Relaxed crystal structures

ZnSnSbP (Cc), relaxed in HSEsol:
{"group": "Cc", "cell": {"a": 8.406, "b": 8.396, "c": 7.232, "beta": 125.35}, "sites": [["Zn", "4a", 0, 0.1486, 0], ["Sn", "4a", 0.0365, 0.3889, 0.5004], ["Sb", "4a", 0.1325, 0.1114, 0.7512], ["P", "4a", 0.1546, 0.3666, 0.2506]]}
